Relaxed structures: I4/mmm In(101) on P-3m1 SnS2(0001)

4 cells of In(101) on 3 of SnS2(0001), with [1-1-1] along [1-100]; the film is strained by −4.0% and −4.7% in the plane and +6.7% along its normal. The learned potential PET-MAD placed the film on the substrate, for up to three pairs of terminations. DFT then relaxed up to 6 Å on each side of the interface, with the rest of the substrate held and the rest of the film rigid, and the same atoms of each slab alone.

The strained slab of I4/mmm In(101) alone (In20), relaxed in r2SCAN+rVV10:
20
Lattice="0 6.3461 0 -5.4959 -3.1731 0 0 0 25.6" pbc="T T F"
In -5.377 -0.019 7.199
In -2.629 1.568 7.199
In -5.377 3.154 7.199
In -2.629 4.741 7.199
In -4.461 -1.583 9.995
In -1.713 0.004 9.995
In -4.461 1.59 9.995
In -1.713 3.177 9.995
In -3.568 0 12.8
In -0.82 1.586 12.8
In -3.568 3.173 12.8
In -0.82 4.759 12.8
In -5.408 0.007 15.635
In -2.66 1.594 15.635
In -5.408 3.18 15.635
In -2.66 4.767 15.635
In -4.498 -1.566 18.465
In -1.75 0.021 18.465
In -4.498 1.607 18.465
In -1.75 3.194 18.465
